Relaxed surfaces of ZnO3H4 (P1)

Miller indices refer to the conventional cell with roughly a = 6.4 Å, b = 6.0 Å, c = 6.4 Å, alpha = 104.2°, beta = 103.9°, gamma = 90.8°. A slab's termination, or an adsorbate's site, needn't be the most stable one. Unless it was free, the lattice is the bulk crystal's, which may come from another functional.

A (010) slab (24 H, 18 O and 6 Zn atoms), relaxed in r2SCAN with the first 18 atoms held:
48
Lattice="6.3696 0 0 -1.5486 6.2155 0 0 0 25.5133" pbc="T T F"
H -0.303 5.666 10.786
H 3.641 4.479 10.87
H 4.193 1.701 11.1
H -0.227 3.594 11.206
O 3.479 1.074 11.304
O -0.653 2.791 11.584
H 0.154 1.268 11.783
O 0.432 0.337 11.939
H 5.347 2.976 12.472
H 1.043 0.33 12.72
H 4.003 5.673 12.794
Zn 3.673 0.77 13.25
O 3.211 5.366 13.276
O 4.38 2.459 13.987
O 1.988 0.287 14.089
H 1.477 1.056 14.426
H 5.133 2.25 14.575
Zn 3.641 4.144 14.694
H 1.019 0.049 7.369
O -1.411 5.948 7.592
Zn 5.258 1.102 7.948
O 3.496 0.526 8.202
O -0.524 2.851 8.245
H 2.934 1.301 8.407
H 0.357 2.76 8.669
Zn 5.146 4.522 8.927
O 1.936 2.432 9.401
H 2.469 3.255 9.531
O 3.431 4.606 9.932
Zn 1.9 5.845 10
H 2.126 1.946 10.231
O 0.166 5.018 10.208
O 0.384 2.035 15.338
H 0.868 2.888 15.396
O 1.935 4.224 15.745
Zn 0.42 5.474 15.825
O 5.012 4.6 16.013
H 0.768 1.54 16.126
H 2.19 3.97 16.641
H 4.568 5.209 16.652
O 1.73 0.645 17.122
H 4.61 3.174 17.051
H 2.514 1.161 17.345
O 4.132 2.53 17.623
H 5.102 0.823 17.83
O 5.643 0.032 17.986
H 0.199 0.361 17.96
H 4.113 2.953 18.488

A (010) slab (24 H, 18 O and 6 Zn atoms), relaxed in r2SCAN with the first 18 atoms held:
48
Lattice="6.3696 0 0 -1.5486 6.2155 0 0 0 25.3576" pbc="T T F"
Zn 5.118 4.57 10.564
O 1.854 2.453 11.26
H 2.387 3.279 11.352
O 3.414 4.607 11.633
Zn 1.905 5.863 11.627
O 0.153 5.03 11.88
H 2.121 1.95 12.057
H -0.303 5.666 12.48
H 3.641 4.479 12.564
H 4.193 1.701 12.794
H -0.227 3.594 12.9
O 3.479 1.074 12.998
O -0.653 2.791 13.278
H 0.154 1.268 13.477
O 0.432 0.337 13.633
H 5.347 2.976 14.166
H 1.043 0.33 14.414
H 4.003 5.673 14.488
H 5.076 2.246 6.893
H 2.464 0.621 7.04
H 0.527 4.27 7.157
O 4.429 1.677 7.342
O 0.362 3.33 7.34
O 0.613 6.122 7.62
H 0.122 3.318 8.278
H 2.746 0.005 8.396
H -0.848 6.065 8.65
Zn 5.116 1.203 9.01
O 4.855 6.031 9.367
O 3.485 0.554 9.954
H 2.86 1.291 10.059
O -0.675 2.81 10.05
H 0.168 2.616 10.496
Zn 3.701 0.785 14.859
O 3.264 5.417 15.087
O 4.412 2.394 15.805
O 2.074 0.312 15.923
H 1.647 1.082 16.318
Zn 3.613 4.065 16.364
H 5.06 2.093 16.462
Zn 0.339 5.002 17.045
O 1.841 3.831 17.39
H 0.665 2.397 17.793
O 4.948 4.725 17.753
O -0.06 1.759 17.965
H 4.659 5.618 18.002
H 2.105 3.921 18.318
H 5.719 2.246 18.556

A (100) slab (24 H, 18 O and 6 Zn atoms), relaxed in r2SCAN with the first 17 atoms held:
48
Lattice="6.0233 0 0 -1.5622 6.1751 0 0 0 25.5354" pbc="T T F"
H 0.954 4.493 10.471
H 0.732 2.299 10.666
O -0.009 1.836 11.108
H 5.606 0.069 11.272
O 3.645 5.366 11.437
O 0.971 6.068 11.593
H 1.907 5.924 11.843
H -0.109 2.361 11.939
H 2.007 0.2 12.366
H 0.67 3.852 13.224
Zn 4.391 4.793 13.169
O -0.183 3.402 13.284
O 0.826 0.293 13.724
O 3.04 4.007 14.284
H -0.089 6.161 14.402
Zn 0.092 1.915 14.537
H 2.357 4.652 14.556
H 0.798 5.371 6.904
O -0.073 5.022 7.122
Zn 0.217 0.2 7.546
O 0.892 1.94 7.497
H 1.709 1.773 8.009
O 3.106 5.584 8.122
Zn 0.152 3.534 8.327
H 3.985 0.059 8.405
O 2.851 1.069 9.148
H 3.463 1.85 9.221
O 4.507 3.102 9.294
Zn 3.214 4.471 9.77
O 1.362 3.853 9.861
H 2.664 0.756 10.065
H 4.921 2.685 10.087
O 1.196 5.697 15.275
H 3.362 0.299 15.386
O 4.46 1.55 15.573
Zn 3.183 2.991 15.966
O 1.295 2.286 16.05
H 1.01 5.344 16.188
H 4.839 1.201 16.401
H 0.885 2.991 16.587
H 0.724 1.09 17.177
O 3.297 3.94 17.609
O 0.881 4.524 17.59
H 3.868 4.716 17.577
O 0.114 0.523 17.714
H 1.896 4.37 17.786
H 0.423 4.959 18.313
H -0.086 1.047 18.495

A (001) slab (24 H, 18 O and 6 Zn atoms), relaxed in r2SCAN with the first 19 atoms held:
48
Lattice="6.0233 0 0 0.06 6.4052 0 0 0 25.4406" pbc="T T F"
O 3.766 4.987 10.469
H 2.477 1.789 10.563
H 2.028 4.735 11.111
O 1.091 5.012 11.188
H 4.164 5.368 11.277
H 1.134 0.28 11.64
O 1.282 1.249 11.723
H 0.565 4.342 11.68
H 0.031 2.318 11.985
O 5.407 3.051 12.111
H 1.887 1.398 12.494
O 4.572 5.971 12.946
H 5.253 0.111 13.283
H 3.38 0.784 13.506
O 2.983 1.658 13.72
H 4.472 5.299 13.663
Zn 4.673 2.673 13.886
O 5.892 1.284 14.593
O 4.398 4.259 15.009
H 0.596 4.703 6.704
O 5.734 4.33 6.777
H 4.873 5.774 7.338
H 5.795 3.768 7.572
O 4.556 0.223 7.753
Zn 0.102 0.969 8.466
O 1.502 6.057 8.637
O 5.987 2.748 9.08
Zn 3.285 0.041 9.187
H 1.157 5.48 9.341
H 0.808 3.012 9.468
O 3.154 1.884 9.862
Zn 4.48 3.171 10.393
Zn 1.716 1.616 15.221
H 5.505 0.898 15.407
H 5.231 4.411 15.477
O 1.608 3.364 16.077
O 2.203 0.12 16.403
Zn 2.996 4.644 16.433
H 1.055 3.236 16.872
H 0.431 0.008 17.07
H 2.704 0.479 17.145
O 5.534 0.321 17.158
H 5.012 5.95 17.554
H 5.729 1.773 17.922
O 4.07 4.911 17.971
O 5.955 2.699 18.217
H 4.588 4.128 18.203
H 0.339 2.607 19.083

A (1-10) slab (36 H, 27 O and 9 Zn atoms), relaxed in r2SCAN with the first 40 atoms held:
72
Lattice="6.3696 0 0 -3.0258 8.2117 0 0 0 29.4402" pbc="T T F"
H 2.003 0.864 11.441
H -2.176 7.204 11.378
Zn 3.454 4.929 12.012
O 3.479 6.906 11.967
Zn 0.297 3.263 12.18
H 0.154 7.383 12.167
O 1.701 4.52 12.781
H 1.245 5.394 12.754
O 1.036 1.573 12.876
O -1.407 4.047 12.907
O 0.432 6.837 12.938
H 1.789 1.843 13.439
H 1.043 7.385 13.493
Zn -2.697 8.072 13.554
H 3.935 2.911 13.65
H -1.18 4.617 13.654
H 4.503 0.896 14.181
O 3.402 2.263 14.172
H -0.818 6.823 14.163
O 5.014 0.115 14.489
H 1.322 4.232 14.519
O -1.611 6.949 14.722
H 3.669 2.475 15.09
O 0.895 3.934 15.354
H -0.628 2.822 15.786
H 0.526 4.694 15.849
Zn 5.002 0.547 16.42
O 5.028 2.524 16.375
H 1.702 3.001 16.575
Zn -1.18 7.092 16.588
O 3.25 0.138 17.189
H 2.794 1.012 17.162
O 1.981 2.455 17.346
O -0.441 5.403 17.284
O -2.884 7.877 17.315
H 0.312 5.673 17.847
H 2.592 3.003 17.901
Zn -1.148 3.69 17.963
H 0.369 0.235 18.062
H 2.458 6.741 18.058
H -0.666 3.976 6.787
O -1.411 4.228 7.336
Zn -1.259 3.829 9.077
H 2.99 4.76 9.601
H 0.855 2.809 9.811
O 0.024 3.02 10.249
O 3.59 4.266 10.169
H 5.55 1.34 10.548
H 3.241 0.431 10.61
O 2.322 0.17 10.833
O 4.925 0.698 10.919
H 2.415 8.119 11.178
H 0.757 2.513 18.645
O 1.97 6.042 18.562
H 3.07 4.705 18.819
H -0.305 8.149 18.872
O 3.555 3.862 18.978
O -0.018 2.722 19.199
H 1.845 6.44 19.449
O -0.744 7.962 19.73
H 2.138 0.624 20.175
H 0.561 7.538 20.591
Zn 3.358 3.506 20.898
Zn 0.496 3.254 20.975
O 1.432 7.249 20.996
H 1.958 8.045 21.11
O 2.081 1.955 21.186
H 1.723 5.489 21.459
O 1.831 4.533 21.563
O 5.081 3.324 21.782
H 2.207 1.581 22.062
H -1.287 3.756 22.64
